Relaxed structures from a DFT study of these cases:
- F in place of one Si atom in the top plane of the Si-terminated tetragonal WSi2(112) surface
- F in place of one Si atom 0.5 Å below the Si-terminated tetragonal WSi2(112) surface
- F in place of one Si atom 2.5 Å below the Si-terminated tetragonal WSi2(112) surface
- F in place of one Si atom 4.4 Å below the Si-terminated tetragonal WSi2(112) surface

They can include metastable forms, forms that only their symmetry keeps from distorting, and reference structures, such as a clean host or a free molecule. Many lattices were held, and may come from another functional. Learned potentials proposed many of the starting structures, and made any amorphous part.

A slab (1 F, 47 Si and 20 W atoms), relaxed in rev-vdW-DF2 with the first 20 atoms held:
68
Lattice="9.1245 0 0 -4.5622 9.0855 0 0 0 24" pbc="T T F"
Si 2.281 3.577 5.5
Si 6.843 3.577 5.5
Si -2.281 8.12 5.5
Si 2.281 8.12 5.5
Si 0 2.423 6.17
Si 4.562 2.423 6.17
Si 0 6.966 6.17
Si 4.562 6.966 6.17
W 2.281 1.302 6.821
W 6.843 1.302 6.821
W -2.281 5.844 6.821
W 2.281 5.844 6.821
Si 0 0.18 7.473
Si 4.562 0.18 7.473
Si 0 4.723 7.473
Si 4.562 4.723 7.473
Si 2.281 3.569 8.143
Si 6.843 3.569 8.143
Si -2.281 8.111 8.143
Si 2.281 8.111 8.143
W -0.003 2.438 8.814
W 4.564 2.441 8.81
W 0.003 6.977 8.811
W 4.559 6.978 8.816
Si 2.279 1.301 9.416
Si 6.844 1.302 9.415
Si -2.282 5.837 9.418
Si 2.28 5.839 9.419
Si 0.003 0.159 10.108
Si 4.562 0.155 10.103
Si -0.003 4.695 10.117
Si 4.569 4.695 10.129
W -2.281 8.108 10.746
W 2.281 3.566 10.756
W 6.842 3.568 10.789
W 2.281 8.115 10.765
Si 4.571 2.442 11.448
Si -0.008 2.461 11.472
Si 0 6.968 11.455
Si 4.569 6.979 11.459
Si 2.274 1.292 12.082
Si 6.851 1.3 12.083
Si -2.278 5.821 12.099
Si 2.284 5.832 12.104
W 0.007 0.169 12.72
W 4.556 0.151 12.703
W 0.016 4.713 12.738
W 4.554 4.687 12.771
Si 2.305 3.548 13.333
Si -2.266 8.092 13.331
Si 2.279 8.093 13.345
Si 6.822 3.57 13.55
Si 4.584 2.371 14.09
Si -0.049 2.462 14.246
Si 0.009 6.998 14.245
Si 4.539 7.04 14.164
W 6.848 1.195 14.593
W 2.293 1.265 14.645
W -2.293 5.88 14.633
W 2.316 5.797 14.671
Si -0.042 0.215 15.346
Si 4.54 0.219 15.322
Si -0.153 4.746 15.406
Si 4.637 4.948 15.503
Si 1.894 3.479 15.749
Si -2.511 8.046 15.825
Si 2.084 8.012 15.85
F 4.71 3.805 16.709

A slab (1 F, 47 Si and 20 W atoms), relaxed in rev-vdW-DF2 with the first 20 atoms held:
68
Lattice="9.1245 0 0 -4.5622 9.0855 0 0 0 24" pbc="T T F"
Si 2.281 3.577 5.5
Si 6.843 3.577 5.5
Si -2.281 8.12 5.5
Si 2.281 8.12 5.5
Si 0 2.423 6.17
Si 4.562 2.423 6.17
Si 0 6.966 6.17
Si 4.562 6.966 6.17
W 2.281 1.302 6.821
W 6.843 1.302 6.821
W -2.281 5.844 6.821
W 2.281 5.844 6.821
Si 0 0.18 7.473
Si 4.562 0.18 7.473
Si 0 4.723 7.473
Si 4.562 4.723 7.473
Si 2.281 3.569 8.143
Si 6.843 3.569 8.143
Si -2.281 8.111 8.143
Si 2.281 8.111 8.143
W -0.005 2.439 8.814
W 4.566 2.439 8.814
W -0.001 6.978 8.808
W 4.562 6.977 8.807
Si 2.281 1.298 9.416
Si 6.842 1.302 9.424
Si -2.282 5.84 9.418
Si 2.28 5.841 9.415
Si -0.001 0.156 10.111
Si 4.565 0.156 10.111
Si -0.001 4.698 10.116
Si 4.566 4.698 10.113
W -2.282 8.113 10.746
W 2.278 3.56 10.75
W 6.846 3.562 10.793
W 2.281 8.115 10.751
Si -0.007 2.445 11.477
Si 4.569 2.445 11.481
Si -0.002 6.988 11.461
Si 4.563 6.983 11.457
Si 2.283 1.283 12.087
Si 6.843 1.298 12.116
Si -2.279 5.829 12.092
Si 2.279 5.841 12.082
W -0.008 0.156 12.734
W 4.573 0.159 12.732
W 0.015 4.713 12.718
W 4.547 4.712 12.704
Si 2.305 3.535 13.317
Si -2.277 8.075 13.33
Si 2.282 8.095 13.345
Si 6.824 3.568 13.473
Si -0.013 2.462 14.244
Si 0.017 6.962 14.219
Si 4.545 6.965 14.227
Si 4.559 2.485 14.313
W 2.283 1.25 14.635
W 2.287 5.789 14.639
W -2.283 5.854 14.632
W 6.851 1.257 14.749
Si 0.017 0.174 15.327
Si 4.539 0.171 15.315
Si -0.119 4.704 15.395
Si 4.637 4.707 15.384
Si 2.046 3.488 15.762
Si -2.318 8.032 15.822
Si 2.256 7.964 15.835
F 6.845 2.181 16.479

A slab (1 F, 47 Si and 20 W atoms), relaxed in rev-vdW-DF2 with the first 20 atoms held:
68
Lattice="9.1245 0 0 -4.5622 9.0855 0 0 0 24" pbc="T T F"
Si 2.281 3.577 5.5
Si 6.843 3.577 5.5
Si -2.281 8.12 5.5
Si 2.281 8.12 5.5
Si 0 2.423 6.17
Si 4.562 2.423 6.17
Si 0 6.966 6.17
Si 4.562 6.966 6.17
W 2.281 1.302 6.821
W 6.843 1.302 6.821
W -2.281 5.844 6.821
W 2.281 5.844 6.821
Si 0 0.18 7.473
Si 4.562 0.18 7.473
Si 0 4.723 7.473
Si 4.562 4.723 7.473
Si 2.281 3.569 8.143
Si 6.843 3.569 8.143
Si -2.281 8.111 8.143
Si 2.281 8.111 8.143
W -0.001 2.437 8.811
W 4.562 2.437 8.812
W 0.001 6.981 8.813
W 4.561 6.985 8.81
Si 2.278 1.301 9.42
Si 6.845 1.299 9.418
Si -2.281 5.843 9.414
Si 2.28 5.843 9.417
Si 0 0.165 10.141
Si 4.564 0.152 10.109
Si 0 4.694 10.112
Si 4.563 4.699 10.107
W 2.286 3.571 10.757
W 6.838 3.569 10.753
W -2.275 8.109 10.762
W 2.274 8.11 10.775
Si 4.559 6.988 11.435
Si 0.002 2.441 11.469
Si 4.561 2.439 11.453
Si 0.002 6.99 11.457
Si 2.281 1.294 12.095
Si 6.844 1.301 12.088
Si -2.283 5.833 12.085
Si 2.272 5.846 12.1
W -0.002 0.165 12.722
W -0.002 4.699 12.738
W 4.555 4.715 12.724
W 4.564 0.168 12.752
Si 2.283 3.537 13.331
Si 6.851 3.537 13.338
Si -2.289 8.116 13.343
Si 2.323 8.122 13.4
Si 4.538 6.954 14.102
Si -0.013 2.361 14.24
Si 4.556 2.463 14.229
Si -0.039 6.976 14.16
W 6.796 1.285 14.634
W 2.349 1.246 14.66
W -2.296 5.822 14.658
W 2.27 5.791 14.666
Si -0.061 4.734 15.332
Si 4.502 4.747 15.341
Si 4.552 0.206 15.393
Si 2.019 3.453 15.802
Si 6.579 3.512 15.829
Si -2.554 8.091 15.755
Si 1.89 7.926 15.853
F 3.046 9.059 16.482

A slab (1 F, 47 Si and 20 W atoms), relaxed in rev-vdW-DF2 with the first 20 atoms held:
68
Lattice="9.1245 0 0 -4.5622 9.0855 0 0 0 24" pbc="T T F"
Si 2.281 3.577 5.5
Si 6.843 3.577 5.5
Si -2.281 8.12 5.5
Si 2.281 8.12 5.5
Si 0 2.423 6.17
Si 4.562 2.423 6.17
Si 0 6.966 6.17
Si 4.562 6.966 6.17
W 2.281 1.302 6.821
W 6.843 1.302 6.821
W -2.281 5.844 6.821
W 2.281 5.844 6.821
Si 0 0.18 7.473
Si 4.562 0.18 7.473
Si 0 4.723 7.473
Si 4.562 4.723 7.473
Si 2.281 3.569 8.143
Si 6.843 3.569 8.143
Si -2.281 8.111 8.143
Si 2.281 8.111 8.143
W -0.001 2.437 8.812
W 4.563 2.436 8.808
W 0 6.979 8.816
W 4.562 6.984 8.81
Si 2.279 1.3 9.419
Si 6.845 1.3 9.419
Si -2.281 5.84 9.417
Si 2.279 5.839 9.419
Si 0.001 0.166 10.139
Si 4.563 0.153 10.111
Si 0.005 4.692 10.118
Si 4.563 4.696 10.112
W 2.289 3.568 10.75
W 6.837 3.57 10.754
W -2.278 8.105 10.762
W 2.279 8.106 10.761
Si 4.56 6.981 11.44
Si 0 2.447 11.487
Si 4.566 2.435 11.459
Si -0.002 6.986 11.473
Si 2.287 1.293 12.083
Si 6.843 1.294 12.094
Si -2.272 5.837 12.1
Si 2.275 5.838 12.107
W 0.007 0.16 12.718
W 4.568 0.157 12.721
W 0.004 4.692 12.744
W 4.559 4.709 12.728
Si 6.859 3.537 13.335
Si 2.282 3.55 13.34
Si 2.286 8.103 13.349
Si -2.319 8.109 13.356
Si 4.592 6.966 14.123
Si -0.004 2.324 14.27
Si 4.55 2.45 14.256
Si -0.001 7.031 14.324
W 6.785 1.244 14.649
W 2.356 1.251 14.625
W -2.282 5.812 14.643
W 2.29 5.816 14.665
Si -0.024 4.736 15.331
Si 4.542 4.741 15.343
Si 4.582 0.171 15.36
Si 2.116 3.422 15.805
Si 6.693 3.477 15.795
Si 2.464 8.085 15.775
Si -2.193 8.056 15.911
F -2.29 8.052 17.546

A slab (1 F, 47 Si and 20 W atoms), relaxed in rev-vdW-DF2 with the first 20 atoms held:
68
Lattice="9.1245 0 0 -4.5622 9.0855 0 0 0 24" pbc="T T F"
Si 2.281 3.577 5.5
Si 6.843 3.577 5.5
Si -2.281 8.12 5.5
Si 2.281 8.12 5.5
Si 0 2.423 6.17
Si 4.562 2.423 6.17
Si 0 6.966 6.17
Si 4.562 6.966 6.17
W 2.281 1.302 6.821
W 6.843 1.302 6.821
W -2.281 5.844 6.821
W 2.281 5.844 6.821
Si 0 0.18 7.473
Si 4.562 0.18 7.473
Si 0 4.723 7.473
Si 4.562 4.723 7.473
Si 2.281 3.569 8.143
Si 6.843 3.569 8.143
Si -2.281 8.111 8.143
Si 2.281 8.111 8.143
W 0.008 2.435 8.812
W 4.554 2.434 8.811
W 0.003 6.987 8.804
W 4.558 6.988 8.806
Si 2.279 1.301 9.422
Si 6.843 1.296 9.423
Si -2.282 5.834 9.411
Si 2.281 5.843 9.418
Si -0.004 0.168 10.123
Si 4.567 0.166 10.12
Si 0.004 4.698 10.1
Si 4.564 4.698 10.1
W 6.843 3.564 10.709
W 2.284 3.56 10.752
W -2.285 8.094 10.758
W 2.282 8.125 10.772
Si -0.002 6.977 11.443
Si 4.562 6.98 11.447
Si -0.054 2.477 11.509
Si 4.618 2.47 11.5
Si 2.277 1.289 12.078
Si -2.276 5.749 12.051
Si 2.283 5.827 12.085
Si 6.843 1.311 12.152
W 4.559 0.144 12.745
W 0.069 4.743 12.709
W 4.496 4.732 12.723
W 0.004 0.152 12.758
Si 2.275 3.52 13.343
Si -2.283 8.043 13.319
Si 2.272 8.037 13.34
F 6.793 3.658 13.997
Si 4.524 2.347 14.214
Si 0.001 6.97 14.22
Si 4.548 6.974 14.211
Si -0.025 2.377 14.267
W -2.274 5.763 14.55
W 2.276 1.229 14.638
W 2.28 5.759 14.682
W 6.84 1.034 14.755
Si -0.037 4.679 15.325
Si 4.496 4.705 15.333
Si 0.038 0.099 15.394
Si 4.483 0.08 15.377
Si 6.436 3.307 15.807
Si -2.364 7.944 15.818
Si 2.1 3.411 15.858
Si 2.193 7.947 15.893

A slab (1 F, 47 Si and 20 W atoms), relaxed in rev-vdW-DF2 with the first 20 atoms held:
68
Lattice="9.1245 0 0 -4.5622 9.0855 0 0 0 24" pbc="T T F"
Si 2.281 3.577 5.5
Si 6.843 3.577 5.5
Si -2.281 8.12 5.5
Si 2.281 8.12 5.5
Si 0 2.423 6.17
Si 4.562 2.423 6.17
Si 0 6.966 6.17
Si 4.562 6.966 6.17
W 2.281 1.302 6.821
W 6.843 1.302 6.821
W -2.281 5.844 6.821
W 2.281 5.844 6.821
Si 0 0.18 7.473
Si 4.562 0.18 7.473
Si 0 4.723 7.473
Si 4.562 4.723 7.473
Si 2.281 3.569 8.143
Si 6.843 3.569 8.143
Si -2.281 8.111 8.143
Si 2.281 8.111 8.143
W -0.018 2.444 8.83
W 4.571 2.44 8.811
W 0.002 6.98 8.814
W 4.57 6.973 8.828
Si 2.278 1.299 9.418
Si 6.844 1.302 9.429
Si -2.275 5.841 9.425
Si 2.283 5.839 9.414
Si 0.01 0.162 10.126
Si 4.572 0.153 10.114
Si 0.006 4.706 10.113
Si 4.561 4.692 10.107
W 2.279 3.562 10.752
W 6.857 3.569 10.82
W -2.267 8.11 10.765
W 2.301 8.105 10.761
Si 4.517 2.419 11.422
Si -0.022 2.463 11.511
Si 0.022 7.001 11.468
Si 4.58 6.966 11.469
Si 6.857 1.216 12.11
Si 2.277 1.29 12.105
Si 2.277 5.827 12.086
Si -2.2 5.866 12.128
W 0.02 0.138 12.737
W 4.573 0.187 12.741
W 0.082 4.741 12.712
W 4.613 4.675 12.722
F 6.443 3.485 12.927
Si 2.356 3.525 13.34
Si 2.31 8.036 13.352
Si -2.268 8.09 13.355
Si -0.054 2.428 14.186
Si 0.014 6.986 14.232
Si 4.585 7.014 14.294
Si 4.565 2.366 14.447
W 2.322 5.773 14.645
W 6.856 1.096 14.735
W 2.273 1.247 14.669
W -2.264 5.842 14.668
Si -0.043 4.75 15.332
Si 4.603 4.701 15.332
Si 0.028 0.147 15.371
Si 4.532 0.091 15.376
Si 6.885 3.431 15.456
Si 1.982 3.45 15.811
Si -2.305 7.994 15.892
Si 2.266 7.962 15.887

A slab (1 F, 47 Si and 20 W atoms), relaxed in rev-vdW-DF2 with the first 20 atoms held:
68
Lattice="9.1245 0 0 -4.5622 9.0855 0 0 0 24" pbc="T T F"
Si 2.281 3.577 5.5
Si 6.843 3.577 5.5
Si -2.281 8.12 5.5
Si 2.281 8.12 5.5
Si 0 2.423 6.17
Si 4.562 2.423 6.17
Si 0 6.966 6.17
Si 4.562 6.966 6.17
W 2.281 1.302 6.821
W 6.843 1.302 6.821
W -2.281 5.844 6.821
W 2.281 5.844 6.821
Si 0 0.18 7.473
Si 4.562 0.18 7.473
Si 0 4.723 7.473
Si 4.562 4.723 7.473
Si 2.281 3.569 8.143
Si 6.843 3.569 8.143
Si -2.281 8.111 8.143
Si 2.281 8.111 8.143
W 0.01 2.433 8.806
W 4.552 2.433 8.805
W 0.002 6.983 8.803
W 4.558 6.984 8.803
Si 2.28 1.293 9.424
Si 6.843 1.295 9.424
Si -2.283 5.836 9.428
Si 2.28 5.842 9.419
Si -0.003 0.163 10.122
Si 4.57 0.162 10.119
Si -0.003 4.697 10.109
Si 4.57 4.696 10.11
W 2.285 3.558 10.746
W 6.845 3.556 10.7
W -2.282 8.091 10.748
W 2.283 8.121 10.761
Si -0.049 2.466 11.496
Si 4.612 2.463 11.49
Si -0.019 6.97 11.455
Si 4.581 6.972 11.458
Si 2.287 1.289 12.084
Si 2.286 5.832 12.085
Si 6.847 1.374 12.169
Si -2.28 5.7 12.157
W 4.55 0.145 12.718
W 0.02 0.154 12.727
W 0.055 4.722 12.709
W 4.513 4.721 12.71
Si 2.265 3.525 13.324
Si -2.279 8.053 13.303
Si 2.287 8.072 13.311
Si -0.054 2.44 14.246
Si 4.674 2.447 14.192
Si 0.008 6.992 14.248
Si 4.566 6.984 14.231
W 2.293 1.253 14.637
W 6.849 1.148 14.662
W -2.269 5.821 14.671
W 2.289 5.785 14.651
Si 0.028 0.171 15.341
Si 4.557 0.182 15.332
Si -0.01 4.726 15.292
Si 4.648 4.734 15.302
Si 6.915 3.432 15.708
Si 2.546 3.46 15.77
Si -2.269 8 15.791
Si 2.29 8.013 15.802
F 6.903 3.397 17.353

A slab (1 F, 47 Si and 20 W atoms), relaxed in rev-vdW-DF2 with the first 20 atoms held:
68
Lattice="9.1245 0 0 -4.5622 9.0855 0 0 0 24" pbc="T T F"
Si 2.281 3.577 5.5
Si 6.843 3.577 5.5
Si -2.281 8.12 5.5
Si 2.281 8.12 5.5
Si 0 2.423 6.17
Si 4.562 2.423 6.17
Si 0 6.966 6.17
Si 4.562 6.966 6.17
W 2.281 1.302 6.821
W 6.843 1.302 6.821
W -2.281 5.844 6.821
W 2.281 5.844 6.821
Si 0 0.18 7.473
Si 4.562 0.18 7.473
Si 0 4.723 7.473
Si 4.562 4.723 7.473
Si 2.281 3.569 8.143
Si 6.843 3.569 8.143
Si -2.281 8.111 8.143
Si 2.281 8.111 8.143
W 4.562 2.447 8.72
W 0.001 2.431 8.794
W -0.001 6.977 8.805
W 4.562 6.976 8.825
Si -2.295 5.833 9.423
Si 2.295 5.834 9.423
Si 2.327 1.331 9.455
Si 6.797 1.331 9.453
Si 4.563 0.131 10.054
Si 0.002 0.154 10.103
Si 0.001 4.7 10.108
Si 4.565 4.595 10.167
W 2.218 3.591 10.749
W 6.911 3.59 10.745
W -2.269 8.121 10.761
W 2.267 8.123 10.761
Si 0.001 2.441 11.466
Si -0.001 6.979 11.474
Si 4.564 6.967 11.454
F 4.565 1.979 11.742
Si 2.223 1.283 12.103
Si 6.904 1.283 12.1
Si -2.272 5.823 12.095
Si 2.272 5.828 12.095
W 0 0.142 12.737
W 4.56 0.103 12.76
W 0.003 4.681 12.75
W 4.564 4.77 12.782
Si 2.368 3.52 13.301
Si 6.757 3.516 13.301
Si -2.253 8.07 13.349
Si 2.259 8.073 13.355
Si -0.003 2.447 14.218
Si -0.009 6.977 14.207
Si 4.547 6.966 14.192
Si 4.561 2.507 14.485
W 2.291 1.235 14.657
W 6.839 1.243 14.654
W -2.274 5.775 14.672
W 2.281 5.782 14.67
Si -0.037 0.163 15.348
Si 4.535 0.132 15.359
Si -0.009 4.731 15.363
Si 4.555 4.755 15.427
Si 2.136 3.447 15.798
Si 6.872 3.453 15.814
Si -2.493 7.987 15.842
Si 2.103 7.992 15.868
